Relaxed surfaces of Rb4SnO4 (P21/c)

Miller indices refer to the conventional cell with roughly a = 11.2 Å, b = 7.0 Å, c = 11.2 Å, beta = 111.5°. A slab's termination, or an adsorbate's site, needn't be the most stable one. Unless it was free, the lattice is the bulk crystal's, which may come from another functional.

A (100) slab (16 O, 16 Rb and 4 Sn atoms), relaxed in r2SCAN:
36
Lattice="7.035 0 0 0 11.2632 0 0 0 24.9235" pbc="T T F"
Rb 4.941 5.609 8.03
Rb 5.611 11.24 8.03
Rb 1.142 4.267 8.485
Rb 2.375 9.899 8.485
O 5.949 2.805 8.621
O 4.604 8.436 8.621
O 3.428 0.995 9.438
O 0.09 6.626 9.438
Sn 4.474 2.61 9.922
Sn 6.078 8.242 9.922
O 3.387 4.261 9.982
O 0.13 9.893 9.982
Rb 0.795 1.245 10.718
Rb 2.722 6.876 10.718
O 5.261 2.357 11.713
O 5.291 7.988 11.713
Rb 6.393 5.268 11.929
Rb 4.159 10.9 11.929
Rb 2.876 3.588 12.994
Rb 0.642 9.22 12.994
O 1.774 0.868 13.21
O 1.744 6.499 13.21
Rb 6.24 1.98 14.205
Rb 4.313 7.612 14.205
O 6.905 4.595 14.942
O 3.648 10.227 14.942
Sn 2.561 0.614 15.001
Sn 0.957 6.246 15.001
O 3.607 2.23 15.485
O 6.945 7.861 15.485
O 1.086 0.42 16.302
O 2.431 6.051 16.302
Rb 4.66 4.589 16.438
Rb 5.893 10.221 16.438
Rb 1.424 3.247 16.893
Rb 2.094 8.879 16.893

A (100) slab (16 O, 16 Rb and 4 Sn atoms), relaxed in r2SCAN with the first 16 atoms held:
36
Lattice="7.035 0 0 0 11.2632 0 0 0 25.1129" pbc="T T F"
O 6.791 0.394 10.535
O 3.761 6.026 10.535
Rb 5.859 2.909 11.164
O 1.093 4.431 11.183
Rb 4.693 8.541 11.164
O 2.424 10.062 11.183
Rb 2.116 1.625 11.871
Rb 1.401 7.257 11.871
Rb 4.919 5.619 13.242
Rb 5.634 11.25 13.242
O 5.942 2.813 13.93
Rb 1.176 4.335 13.948
O 4.611 8.445 13.93
Rb 2.342 9.966 13.948
O 3.274 1.218 14.578
O 0.243 6.85 14.578
Rb 1.336 2.121 7.871
Rb 2.181 7.753 7.871
O 1.69 5.044 8.168
O 1.828 10.675 8.168
Rb 4.301 0.26 9.086
Rb 6.252 5.892 9.086
O 3.441 2.822 9.715
O 0.076 8.454 9.715
Sn 2.568 4.595 9.866
Sn 0.949 10.227 9.866
Sn 4.467 2.648 15.247
Sn 6.085 8.28 15.247
O 3.594 4.422 15.398
O 6.959 10.053 15.398
Rb 0.783 1.352 16.026
Rb 2.734 6.984 16.026
O 5.345 2.2 16.945
O 5.207 7.832 16.945
Rb 5.699 5.123 17.242
Rb 4.854 10.755 17.242
